Relaxed structures: R-3c ScBO3(10-11) on R3m InGaZnO4(11-20)

4 cells of ScBO3(10-11) on 2 of InGaZnO4(11-20), with [1-210] along [2-201]; the film is strained by −0.6% and −1.5% in the plane and +0.8% along its normal. The learned potential PET-MAD placed the film on the substrate, for up to three pairs of terminations. DFT then relaxed up to 6 Å on each side of the interface, with the rest of the substrate held and the rest of the film rigid, and the same atoms of each slab alone.

The interface (40 B, 22 Ga, 22 In, 208 O, 40 Sc and 22 Zn atoms), relaxed in r2SCAN+rVV10:
354
Lattice="-3.822 8.5737 0 -11.4659 0 0 0 0 51.84" pbc="T T F"
O -13.31 4.18 6.744
O -7.577 4.18 6.744
O -13.363 7.833 6.774
O -7.63 7.833 6.774
O -11.153 2.14 6.854
O -5.42 2.14 6.854
O -9.683 5.733 6.887
O -3.95 5.733 6.887
In -9.531 3.436 7.002
In -3.798 3.436 7.002
Ga -13.57 6.018 7.016
Ga -7.837 6.018 7.016
Zn -11.1 0.28 7.113
Zn -5.367 0.28 7.113
O -8.553 2 8.414
O -2.82 2 8.414
In -12.398 3.05 8.415
In -6.665 3.05 8.415
O -10.439 8.067 8.383
O -4.706 8.067 8.383
Zn -12.371 8.566 8.396
Zn -6.638 8.566 8.396
Ga -10.542 6.088 8.496
Ga -4.809 6.088 8.496
O -12.428 6.097 8.559
O -6.695 6.097 8.559
O -10.586 4.138 8.728
O -4.853 4.138 8.728
O -11.488 1.94 10.145
O -5.755 1.94 10.145
O -7.678 4.095 10.138
O -1.945 4.095 10.138
O -13.33 8.072 10.108
O -7.597 8.072 10.108
In -9.554 2.963 10.171
In -3.821 2.963 10.171
Ga -13.383 6.053 10.176
Ga -7.65 6.053 10.176
O -9.55 6.177 10.153
O -3.817 6.177 10.153
Zn -15.267 8.552 10.165
Zn -9.534 8.552 10.165
Zn -8.599 0.006 11.801
Zn -2.866 0.006 11.801
O -8.599 1.974 11.801
O -2.866 1.974 11.801
In -12.421 3.033 11.801
In -6.688 3.033 11.801
O -10.51 4.107 11.801
O -4.777 4.107 11.801
O -12.421 6.074 11.801
Ga -10.51 6.055 11.801
O -6.688 6.074 11.801
Ga -4.777 6.055 11.801
O -10.51 8.024 11.801
O -4.777 8.024 11.801
Zn -11.466 0.006 13.456
Zn -5.733 0.006 13.456
O -11.466 1.974 13.456
O -5.733 1.974 13.456
In -9.555 3.033 13.456
In -3.822 3.033 13.456
O -7.644 4.107 13.456
O -1.911 4.107 13.456
Ga -13.377 6.055 13.456
O -9.555 6.074 13.456
Ga -7.644 6.055 13.456
O -3.822 6.074 13.456
O -13.377 8.024 13.456
O -7.644 8.024 13.456
Zn -8.599 0.006 15.111
Zn -2.866 0.006 15.111
O -8.599 1.974 15.111
O -2.866 1.974 15.111
In -12.421 3.033 15.111
In -6.688 3.033 15.111
O -10.51 4.107 15.111
O -4.777 4.107 15.111
O -12.421 6.074 15.111
Ga -10.51 6.055 15.111
O -6.688 6.074 15.111
Ga -4.777 6.055 15.111
O -10.51 8.024 15.111
O -4.777 8.024 15.111
Zn -11.466 0.006 16.766
Zn -5.733 0.006 16.766
O -11.466 1.974 16.766
O -5.733 1.974 16.766
In -9.555 3.033 16.766
In -3.822 3.033 16.766
O -7.644 4.107 16.766
O -1.911 4.107 16.766
Ga -13.377 6.055 16.766
O -9.555 6.074 16.766
Ga -7.644 6.055 16.766
O -3.822 6.074 16.766
O -13.377 8.024 16.766
O -7.644 8.024 16.766
Zn -8.599 0.006 18.421
Zn -2.866 0.006 18.421
O -8.599 1.974 18.421
O -2.866 1.974 18.421
In -12.421 3.033 18.421
In -6.688 3.033 18.421
O -10.51 4.107 18.421
O -4.777 4.107 18.421
O -12.421 6.074 18.421
Ga -10.51 6.055 18.421
O -6.688 6.074 18.421
Ga -4.777 6.055 18.421
O -10.51 8.024 18.421
O -4.777 8.024 18.421
O -11.482 1.892 20.013
O -5.76 1.925 20.026
In -9.551 2.997 19.995
In -3.858 2.951 20.076
O -7.664 4.113 20.065
O -1.966 4.097 20.061
Ga -13.388 6.049 20.127
Ga -7.61 6.077 20.061
O -9.517 6.183 20.065
O -3.828 6.169 20.095
O -13.339 8.015 20.112
O -7.571 8.098 20.134
Zn -9.521 8.532 20.082
Zn -3.837 8.493 20.129
O -10.613 4.187 21.387
In -12.426 3.01 21.6
O -4.857 4.081 21.586
Zn -8.568 0.065 21.711
O -8.627 2.021 21.724
In -6.701 3.014 21.728
Ga -10.631 6.076 21.71
O -6.594 6.147 21.651
O -10.54 7.983 21.747
Ga -4.685 6 21.813
O -2.847 2.054 21.917
O -12.54 5.993 21.869
Zn -6.66 8.533 21.895
O -4.661 8.011 22
In -9.567 3.381 23.09
Ga -7.85 6.006 23.135
O -5.671 1.946 23.188
O -11.384 2.333 23.197
O -3.514 5.461 23.21
O -7.596 4.221 23.312
Zn -5.705 0.067 23.355
Zn -11.376 0.438 23.397
In -4.023 3.191 23.389
O -9.805 5.683 23.389
O -7.783 7.79 23.38
O -13.276 8.245 23.451
Ga -13.44 6.374 23.576
O -10.725 8.345 24.922
O -12.486 5.824 25.035
Sc -8.751 0.657 25.222
O -9.638 3.347 25.19
O -10.959 0.723 25.348
O -4.065 2.994 25.432
Sc -10.618 5.277 25.381
O -1.75 2.552 25.713
O -3.477 6.941 25.811
O -7.642 2.324 25.877
O -9.408 6.734 26.049
B -2.845 3.236 26.079
B -8.528 3.354 26.051
B -10.036 7.973 26.064
B -3.759 8.213 26.143
Sc -11.684 2.127 26.881
Sc -5.707 2.301 26.879
O -12.871 8.296 26.935
O -7.337 8.279 26.938
O -11.304 4.17 26.992
O -8.489 4.315 27.022
O -5.834 4.256 27.011
Sc -13.507 6.139 26.96
O -2.777 4.218 27.087
O -6.245 0.176 27.175
Sc -7.65 6.355 27.21
O -0.574 0.082 27.264
O -9.671 1.842 27.84
O -3.944 1.854 27.925
B -9.13 0.591 28.012
B -3.439 0.554 27.98
O -11.572 6.213 28.011
B -11.112 4.922 28.114
B -5.431 4.938 28.091
O -5.83 6.256 28.139
O -6.809 2.415 28.828
O -1.085 2.417 28.831
O -14.44 6.692 28.825
O -8.767 6.681 28.879
Sc -8.662 3.355 28.995
Sc -2.958 3.381 29.021
Sc -10.568 7.772 29.011
Sc -4.82 7.759 29.056
O -8.584 0.196 29.202
O -2.859 0.171 29.193
O -10.483 4.418 29.215
O -4.777 4.395 29.186
O -11.383 0.706 30.005
O -5.685 0.681 30.009
B -11.982 1.941 29.991
B -6.253 1.934 29.991
O -7.624 4.935 29.97
O -13.327 4.951 29.969
B -13.898 6.208 29.991
B -8.193 6.185 30.03
O -9.104 2.468 30.857
O -3.371 2.468 30.857
O -11.015 6.755 30.857
O -5.282 6.755 30.857
Sc -9.593 0.42 31.012
Sc -3.86 0.42 31.012
Sc -11.504 4.707 31.012
Sc -5.771 4.707 31.012
O -11.992 2.66 31.167
O -6.259 2.66 31.167
O -13.903 6.947 31.167
O -8.17 6.947 31.167
O -7.763 0.174 32.018
O -2.031 0.174 32.018
B -9.109 3.209 32.017
B -3.376 3.209 32.017
O -9.675 4.461 32.018
O -3.942 4.461 32.018
B -11.02 7.496 32.017
B -5.287 7.496 32.017
O -10.611 0.703 32.86
O -4.878 0.703 32.86
O -12.521 4.99 32.86
O -6.789 4.99 32.86
Sc -6.716 1.712 33.02
Sc -0.983 1.712 33.02
Sc -8.627 5.999 33.02
Sc -2.894 5.999 33.02
O -8.554 2.718 33.179
O -2.821 2.718 33.179
O -10.465 7.005 33.179
O -4.732 7.005 33.179
B -10.056 0.213 34.022
B -4.323 0.213 34.022
O -11.399 3.249 34.019
O -5.666 3.249 34.019
B -11.967 4.5 34.022
B -6.234 4.5 34.022
O -13.31 7.536 34.019
O -7.577 7.536 34.019
O -7.171 0.763 34.872
O -1.438 0.763 34.872
O -9.082 5.05 34.872
O -3.349 5.05 34.872
Sc -9.571 3.002 35.028
Sc -3.838 3.002 35.028
Sc -11.482 7.289 35.028
Sc -5.749 7.289 35.028
O -10.06 0.955 35.182
O -4.327 0.955 35.182
O -11.971 5.242 35.182
O -6.238 5.242 35.182
B -7.176 1.504 36.033
B -1.444 1.504 36.033
O -7.742 2.756 36.034
O -2.009 2.756 36.034
B -9.087 5.791 36.033
B -3.354 5.791 36.033
O -9.653 7.043 36.034
O -3.92 7.043 36.034
O -10.589 3.285 36.875
O -4.856 3.285 36.875
O -12.5 7.571 36.875
O -6.767 7.571 36.875
Sc -10.516 0.007 37.035
Sc -4.783 0.007 37.035
Sc -12.427 4.294 37.035
Sc -6.694 4.294 37.035
O -6.622 1.013 37.194
O -0.889 1.013 37.194
O -8.533 5.3 37.194
O -2.8 5.3 37.194
O -9.466 1.544 38.035
O -3.734 1.544 38.035
B -10.034 2.795 38.037
B -4.301 2.795 38.037
O -11.377 5.831 38.035
O -5.644 5.831 38.035
B -11.945 7.082 38.037
B -6.212 7.082 38.037
O -12.883 3.344 38.887
O -7.149 3.344 38.887
O -14.793 7.631 38.887
O -9.06 7.631 38.887
Sc -7.639 1.297 39.043
Sc -1.906 1.297 39.043
Sc -9.55 5.584 39.043
Sc -3.817 5.584 39.043
O -10.038 3.537 39.198
O -4.305 3.537 39.198
O -11.949 7.824 39.198
O -6.216 7.824 39.198
B -12.881 4.096 40.027
B -7.151 4.09 40.05
B -14.792 8.382 40.027
B -9.062 8.377 40.05
O -11.538 1.053 40.066
O -5.81 1.054 40.065
O -13.449 5.34 40.066
O -7.721 5.34 40.065
O -8.706 1.524 40.772
O -10.617 5.811 40.772
O -2.918 1.593 40.883
O -4.829 5.88 40.883
Sc -10.479 2.582 41.062
Sc -4.742 2.601 41.097
Sc -12.39 6.868 41.062
Sc -6.653 6.888 41.097
O -12.308 3.605 41.188
O -6.599 3.59 41.209
O -14.219 7.892 41.188
O -8.51 7.877 41.209
B -8.141 1.091 41.933
B -10.052 5.378 41.933
B -2.366 1.159 42.093
O -9.519 4.133 42.102
O -3.756 4.164 42.123
B -4.277 5.446 42.093
O -11.43 8.42 42.102
O -5.667 8.451 42.123
O -5.204 1.653 42.904
Sc -1.88 3.854 42.92
O -7.115 5.94 42.904
Sc -3.791 8.14 42.92
O -10.955 1.677 43.005
O -8.217 1.932 43.003
O -12.866 5.964 43.005
O -10.129 6.219 43.003
Sc -7.532 3.937 43.084
Sc -9.443 8.224 43.084
O -2.298 1.966 43.163
O -4.209 6.253 43.163
B -5.924 1.971 44.053
B -10.832 2.5 44.11
B -7.835 6.258 44.053
B -12.743 6.787 44.11
O -11.607 3.663 44.187
O -13.518 7.95 44.187
O -6.25 3.22 44.384
O -8.161 7.506 44.384
O -6.474 0.847 44.701
Sc -8.5 0.938 44.703
O -8.385 5.134 44.701
Sc -10.411 5.225 44.703
O -9.907 2.302 45.094
O -11.818 6.589 45.094

The strained slab of R-3c ScBO3(10-11) alone (40 B, 120 O and 40 Sc atoms), relaxed in r2SCAN+rVV10:
200
Lattice="-3.822 8.5737 0 -11.4659 0 0 0 0 33.6" pbc="T T F"
O -9.249 3.687 6.745
O -11.159 7.981 6.744
Sc -8.731 0.798 7.105
O -10.757 0.875 7.143
Sc -10.641 5.082 7.106
O -12.667 5.163 7.144
O -1.436 2.781 7.453
O -3.348 7.067 7.454
O -9.45 6.626 7.649
O -7.537 2.339 7.652
B -8.319 3.501 7.729
B -10.231 7.789 7.729
B -13.219 4.034 7.785
B -15.131 8.32 7.785
Sc -11.6 2.069 8.738
O -5.39 4.035 8.663
Sc -13.511 6.356 8.738
O -7.301 8.322 8.662
O -6.28 0.038 8.832
O -10.925 4.079 8.812
O -8.192 4.326 8.831
O -12.835 8.367 8.81
O -0.563 0.07 8.935
Sc -5.796 2.146 8.903
O -2.473 4.357 8.934
Sc -7.709 6.434 8.902
B -3.404 0.557 9.735
O -3.918 1.843 9.702
O -9.619 1.875 9.724
B -5.315 4.844 9.735
O -5.831 6.13 9.702
O -11.53 6.162 9.725
B -9.087 0.627 9.885
B -10.998 4.914 9.886
O -12.538 2.416 10.616
O -6.833 2.397 10.639
O -14.449 6.704 10.616
O -8.744 6.684 10.639
Sc -2.933 3.405 10.733
Sc -4.844 7.691 10.733
Sc -8.658 3.427 10.769
Sc -10.569 7.714 10.769
O -2.849 0.124 10.943
O -4.76 4.411 10.943
O -8.526 0.19 11.048
O -10.437 4.477 11.049
O -11.417 0.666 11.765
O -5.687 0.665 11.761
B -11.989 1.915 11.778
B -6.259 1.909 11.801
O -13.328 4.953 11.765
O -7.599 4.951 11.761
B -13.9 6.202 11.778
B -8.17 6.196 11.801
O -9.1 2.47 12.63
O -3.367 2.47 12.63
O -11.011 6.756 12.63
O -5.278 6.756 12.63
Sc -9.589 0.422 12.786
Sc -3.856 0.422 12.786
Sc -11.5 4.709 12.786
Sc -5.767 4.709 12.786
O -11.988 2.662 12.94
O -6.255 2.662 12.94
O -13.899 6.949 12.94
O -8.166 6.949 12.94
O -7.759 0.176 13.792
O -2.026 0.176 13.792
B -9.105 3.211 13.791
B -3.372 3.211 13.791
O -9.67 4.463 13.792
O -3.937 4.463 13.792
B -11.016 7.498 13.791
B -5.283 7.498 13.791
O -10.606 0.705 14.633
O -4.873 0.705 14.633
O -12.517 4.992 14.633
O -6.784 4.992 14.633
Sc -6.712 1.714 14.793
Sc -0.979 1.714 14.793
Sc -8.623 6.001 14.793
Sc -2.889 6.001 14.793
O -8.55 2.72 14.953
O -2.817 2.72 14.953
O -10.461 7.007 14.953
O -4.728 7.007 14.953
B -10.052 0.215 15.796
B -4.319 0.215 15.796
O -11.395 3.251 15.793
O -5.662 3.251 15.793
B -11.963 4.502 15.796
B -6.23 4.502 15.796
O -13.306 7.538 15.793
O -7.573 7.538 15.793
O -7.167 0.764 16.645
O -1.434 0.764 16.645
O -9.078 5.051 16.645
O -3.345 5.051 16.645
Sc -9.567 3.004 16.801
Sc -3.834 3.004 16.801
Sc -11.478 7.291 16.801
Sc -5.745 7.291 16.801
O -10.056 0.957 16.956
O -4.322 0.957 16.956
O -11.967 5.244 16.956
O -6.234 5.244 16.956
B -7.172 1.506 17.806
B -1.439 1.506 17.806
O -7.738 2.758 17.807
O -2.005 2.758 17.807
B -9.083 5.793 17.806
B -3.35 5.793 17.806
O -9.649 7.045 17.807
O -3.916 7.045 17.807
O -10.585 3.286 18.649
O -4.852 3.286 18.649
O -12.496 7.573 18.649
O -6.763 7.573 18.649
Sc -10.512 0.009 18.808
Sc -4.779 0.009 18.808
Sc -12.423 4.296 18.808
Sc -6.69 4.296 18.808
O -6.617 1.015 18.968
O -0.884 1.015 18.968
O -8.528 5.302 18.968
O -2.795 5.302 18.968
O -9.462 1.546 19.808
O -3.729 1.546 19.808
B -10.03 2.796 19.811
B -4.297 2.796 19.811
O -11.373 5.833 19.808
O -5.64 5.833 19.808
B -11.941 7.083 19.811
B -6.208 7.083 19.811
O -12.878 3.346 20.661
O -7.145 3.346 20.661
O -14.789 7.633 20.661
O -9.056 7.633 20.661
Sc -7.635 1.299 20.817
Sc -1.902 1.299 20.817
Sc -9.546 5.586 20.817
Sc -3.813 5.586 20.817
O -10.034 3.539 20.971
O -4.301 3.539 20.971
O -11.945 7.826 20.971
O -6.212 7.826 20.971
O -11.534 1.055 21.84
O -5.806 1.056 21.839
B -12.877 4.097 21.801
B -7.147 4.092 21.823
O -13.445 5.342 21.84
O -7.717 5.342 21.839
B -14.788 8.384 21.801
B -9.058 8.379 21.823
O -8.702 1.526 22.546
O -10.613 5.813 22.546
O -2.913 1.595 22.657
O -4.824 5.882 22.657
Sc -10.475 2.583 22.836
Sc -12.386 6.87 22.836
Sc -4.738 2.603 22.87
Sc -6.649 6.89 22.87
O -12.304 3.607 22.962
O -6.595 3.592 22.983
O -14.215 7.894 22.962
O -8.506 7.878 22.983
B -8.137 1.093 23.707
B -10.048 5.38 23.707
B -2.362 1.161 23.866
O -9.515 4.135 23.875
O -3.752 4.166 23.897
B -4.273 5.448 23.866
O -11.425 8.422 23.875
O -5.663 8.453 23.897
O -5.2 1.655 24.678
Sc -1.876 3.856 24.693
O -7.111 5.942 24.678
Sc -3.787 8.142 24.693
O -10.951 1.679 24.779
O -8.213 1.934 24.777
O -12.862 5.966 24.779
O -10.124 6.221 24.777
O -2.293 1.968 24.937
Sc -7.528 3.939 24.858
O -4.204 6.255 24.937
Sc -9.438 8.226 24.858
B -5.92 1.973 25.827
B -7.831 6.26 25.827
B -10.828 2.502 25.884
B -12.739 6.789 25.884
O -11.602 3.665 25.961
O -13.513 7.952 25.961
O -6.246 3.221 26.158
O -8.157 7.508 26.158
O -6.47 0.849 26.474
Sc -8.496 0.94 26.476
O -8.381 5.136 26.474
Sc -10.407 5.227 26.476
O -9.903 2.304 26.867
O -11.814 6.591 26.867
